Relaxed structures from a DFT study of CH3CNCH2 adsorbed on Co/Si-terminated CoSi2(110)

They can include metastable forms and reference structures, such as a clean host or a free molecule. Learned potentials proposed many of the starting structures, and made any amorphous part.

A slab (C3Co30H5NSi60), relaxed in rev-vdW-DF2 with the first 54 atoms held:
99
Lattice="11.3475 0 0 -3.7825 10.6985 0 0 0 25" pbc="T T F"
Co 0 0 6
Si 6.935 0.446 6
Si 9.456 1.337 6
Co 5.043 1.783 6
Si 0.63 2.229 6
Si 3.152 3.12 6
Co -1.261 3.566 6
Si 5.674 4.012 6
Si 8.195 4.904 6
Co 3.783 5.349 6
Si -0.63 5.795 6
Si 1.891 6.687 6
Co -2.522 7.132 6
Si 4.413 7.578 6
Si 6.935 8.47 6
Co 2.522 8.915 6
Si -1.891 9.361 6
Si 0.63 10.253 6
Si 1.261 0.446 7.891
Co 8.195 0.892 7.891
Si 3.783 1.337 7.891
Si 6.304 2.229 7.891
Co 1.891 2.675 7.891
Si 8.826 3.12 7.891
Si 0 4.012 7.891
Co 6.935 4.458 7.891
Si 2.522 4.904 7.891
Si 5.043 5.795 7.891
Co 0.63 6.241 7.891
Si 7.565 6.687 7.891
Si -1.261 7.578 7.891
Co 5.674 8.024 7.891
Si 1.261 8.47 7.891
Si 3.782 9.361 7.891
Co -0.63 9.807 7.891
Si 6.304 10.253 7.891
Co 0 0 9.783
Si 6.935 0.446 9.783
Si 9.456 1.337 9.783
Co 5.043 1.783 9.783
Si 0.63 2.229 9.783
Si 3.152 3.12 9.783
Co -1.261 3.566 9.783
Si 5.674 4.012 9.783
Si 8.195 4.904 9.783
Co 3.783 5.349 9.783
Si -0.63 5.795 9.783
Si 1.891 6.687 9.783
Co -2.522 7.132 9.783
Si 4.413 7.578 9.783
Si 6.935 8.47 9.783
Co 2.522 8.915 9.783
Si -1.891 9.361 9.783
Si 0.63 10.253 9.783
Co 8.222 0.887 11.614
Co 6.972 4.463 11.637
Si 5.073 5.793 11.643
Co 5.605 8.029 11.618
Co -0.608 9.805 11.587
Si 1.265 0.405 11.701
Si 3.811 1.345 11.69
Si 6.321 2.227 11.688
Co 1.876 2.644 11.68
Si 8.822 3.106 11.655
Si -0.008 4.02 11.708
Si 2.514 4.862 11.66
Co 0.616 6.252 11.749
Si 7.524 6.717 11.673
Si -1.282 7.602 11.727
Si 1.288 8.503 11.734
Si 3.738 9.383 11.737
Si 6.312 10.228 11.689
Si 2.053 6.701 13.413
Si 0.531 2.138 13.501
Si 3.239 3.153 13.488
Co 10.008 3.51 13.501
Si 5.721 3.993 13.534
Co 3.866 5.358 13.465
Co 8.663 7.328 13.533
Si 0.539 10.298 13.519
Si 7.061 0.512 13.562
Si 9.487 1.243 13.569
Co 5.098 1.76 13.572
Si 8.18 5.011 13.582
Si -0.806 5.807 13.596
Si 6.655 8.418 13.638
Si -1.721 9.436 13.609
Co 7.594 10.53 13.564
Si 4.37 7.654 13.654
Co 2.465 9.067 13.731
N 1.182 7.027 14.949
C 1.492 8.298 15.194
C 0.056 6.2 15.34
H 0.399 5.253 15.79
H -0.628 6.713 16.031
H -0.075 8.941 16.545
C 1.025 8.943 16.467
H 1.373 9.98 16.539
H 1.421 8.37 17.324

A slab (C3Co30H5NSi60), relaxed in rev-vdW-DF2 with the first 54 atoms held:
99
Lattice="11.3475 0 0 -3.7825 10.6985 0 0 0 25" pbc="T T F"
Co 0 0 6
Si 6.935 0.446 6
Si 9.456 1.337 6
Co 5.043 1.783 6
Si 0.63 2.229 6
Si 3.152 3.12 6
Co -1.261 3.566 6
Si 5.674 4.012 6
Si 8.195 4.904 6
Co 3.783 5.349 6
Si -0.63 5.795 6
Si 1.891 6.687 6
Co -2.522 7.132 6
Si 4.413 7.578 6
Si 6.935 8.47 6
Co 2.522 8.915 6
Si -1.891 9.361 6
Si 0.63 10.253 6
Si 1.261 0.446 7.891
Co 8.195 0.892 7.891
Si 3.783 1.337 7.891
Si 6.304 2.229 7.891
Co 1.891 2.675 7.891
Si 8.826 3.12 7.891
Si 0 4.012 7.891
Co 6.935 4.458 7.891
Si 2.522 4.904 7.891
Si 5.043 5.795 7.891
Co 0.63 6.241 7.891
Si 7.565 6.687 7.891
Si -1.261 7.578 7.891
Co 5.674 8.024 7.891
Si 1.261 8.47 7.891
Si 3.782 9.361 7.891
Co -0.63 9.807 7.891
Si 6.304 10.253 7.891
Co 0 0 9.783
Si 6.935 0.446 9.783
Si 9.456 1.337 9.783
Co 5.043 1.783 9.783
Si 0.63 2.229 9.783
Si 3.152 3.12 9.783
Co -1.261 3.566 9.783
Si 5.674 4.012 9.783
Si 8.195 4.904 9.783
Co 3.783 5.349 9.783
Si -0.63 5.795 9.783
Si 1.891 6.687 9.783
Co -2.522 7.132 9.783
Si 4.413 7.578 9.783
Si 6.935 8.47 9.783
Co 2.522 8.915 9.783
Si -1.891 9.361 9.783
Si 0.63 10.253 9.783
Co 8.214 0.903 11.595
Co 5.63 8.027 11.645
Co -0.645 9.799 11.586
Si 1.245 0.43 11.697
Si 3.812 1.315 11.704
Si 6.317 2.228 11.682
Co 1.916 2.648 11.656
Si 8.816 3.123 11.658
Si 0.032 3.98 11.662
Co 6.949 4.482 11.656
Si 2.524 4.884 11.686
Si 5.05 5.806 11.667
Co 0.64 6.25 11.737
Si 7.56 6.728 11.729
Si -1.313 7.593 11.746
Si 1.256 8.496 11.718
Si 3.774 9.392 11.683
Si 6.315 10.253 11.697
Si -0.748 5.73 13.408
Si 0.595 2.223 13.519
Si 3.233 3.112 13.52
Co 10.039 3.542 13.486
Si 5.67 3.948 13.54
Co 3.838 5.354 13.503
Co 2.509 9.15 13.54
Si -1.833 9.441 13.544
Si 7.145 0.57 13.604
Si 9.475 1.309 13.556
Co 5.123 1.677 13.571
Si 8.18 4.945 13.572
Si 1.995 6.784 13.566
Si 4.343 7.66 13.608
Si 6.81 8.454 13.562
Si 0.461 10.224 13.584
Co 7.569 10.656 13.573
Co 8.759 7.267 13.728
N -0.291 6.543 14.966
C 0.936 6.993 15.143
C -1.544 7.016 15.525
H -2.077 6.216 16.056
H -1.409 7.896 16.165
C 1.324 7.712 16.398
H 0.892 8.725 16.441
H 2.416 7.815 16.459
H 0.958 7.158 17.279

A slab (C3Co30H5NSi60), relaxed in rev-vdW-DF2 with the first 54 atoms held:
99
Lattice="11.3475 0 0 -3.7825 10.6985 0 0 0 25" pbc="T T F"
Co 0 0 6
Si 6.935 0.446 6
Si 9.456 1.337 6
Co 5.043 1.783 6
Si 0.63 2.229 6
Si 3.152 3.12 6
Co -1.261 3.566 6
Si 5.674 4.012 6
Si 8.195 4.904 6
Co 3.783 5.349 6
Si -0.63 5.795 6
Si 1.891 6.687 6
Co -2.522 7.132 6
Si 4.413 7.578 6
Si 6.935 8.47 6
Co 2.522 8.915 6
Si -1.891 9.361 6
Si 0.63 10.253 6
Si 1.261 0.446 7.891
Co 8.195 0.892 7.891
Si 3.783 1.337 7.891
Si 6.304 2.229 7.891
Co 1.891 2.675 7.891
Si 8.826 3.12 7.891
Si 0 4.012 7.891
Co 6.935 4.458 7.891
Si 2.522 4.904 7.891
Si 5.043 5.795 7.891
Co 0.63 6.241 7.891
Si 7.565 6.687 7.891
Si -1.261 7.578 7.891
Co 5.674 8.024 7.891
Si 1.261 8.47 7.891
Si 3.782 9.361 7.891
Co -0.63 9.807 7.891
Si 6.304 10.253 7.891
Co 0 0 9.783
Si 6.935 0.446 9.783
Si 9.456 1.337 9.783
Co 5.043 1.783 9.783
Si 0.63 2.229 9.783
Si 3.152 3.12 9.783
Co -1.261 3.566 9.783
Si 5.674 4.012 9.783
Si 8.195 4.904 9.783
Co 3.783 5.349 9.783
Si -0.63 5.795 9.783
Si 1.891 6.687 9.783
Co -2.522 7.132 9.783
Si 4.413 7.578 9.783
Si 6.935 8.47 9.783
Co 2.522 8.915 9.783
Si -1.891 9.361 9.783
Si 0.63 10.253 9.783
Co 8.205 0.925 11.626
Co 6.952 4.454 11.615
Co 5.623 8.052 11.633
Si 1.251 0.447 11.681
Si 3.801 1.325 11.691
Si 6.298 2.233 11.694
Co 1.902 2.653 11.657
Si 8.848 3.15 11.699
Si 0.018 3.995 11.67
Si 2.548 4.876 11.676
Si 5.066 5.809 11.661
Co 0.664 6.229 11.725
Si 7.513 6.702 11.658
Si -1.323 7.567 11.71
Si 1.284 8.462 11.7
Si 3.759 9.399 11.695
Co -0.649 9.768 11.694
Si 6.306 10.266 11.69
Si 7.008 0.503 13.543
Si 9.48 1.37 13.518
Si 0.597 2.247 13.542
Si 3.206 3.142 13.496
Si 5.741 4.006 13.541
Co 3.881 5.335 13.504
Si -0.711 5.888 13.477
Si 2.056 6.685 13.534
Co 8.585 7.146 13.549
Si 0.623 10.31 13.485
Co 5.071 1.786 13.588
Co -1.253 3.629 13.553
Si 8.159 4.914 13.565
Si 4.405 7.615 13.604
Si 6.779 8.537 13.583
Co 2.504 9.028 13.57
Si -1.874 9.367 13.628
Co -3.763 10.697 13.556
N -0.252 7.152 14.747
C 1.068 7.368 14.974
C -1.361 8.004 15.108
H -2.268 7.345 15.345
H -1.225 8.576 16.04
C 1.536 7.94 16.28
H 2.624 8.085 16.284
H 1.065 8.908 16.513
H 1.276 7.239 17.096
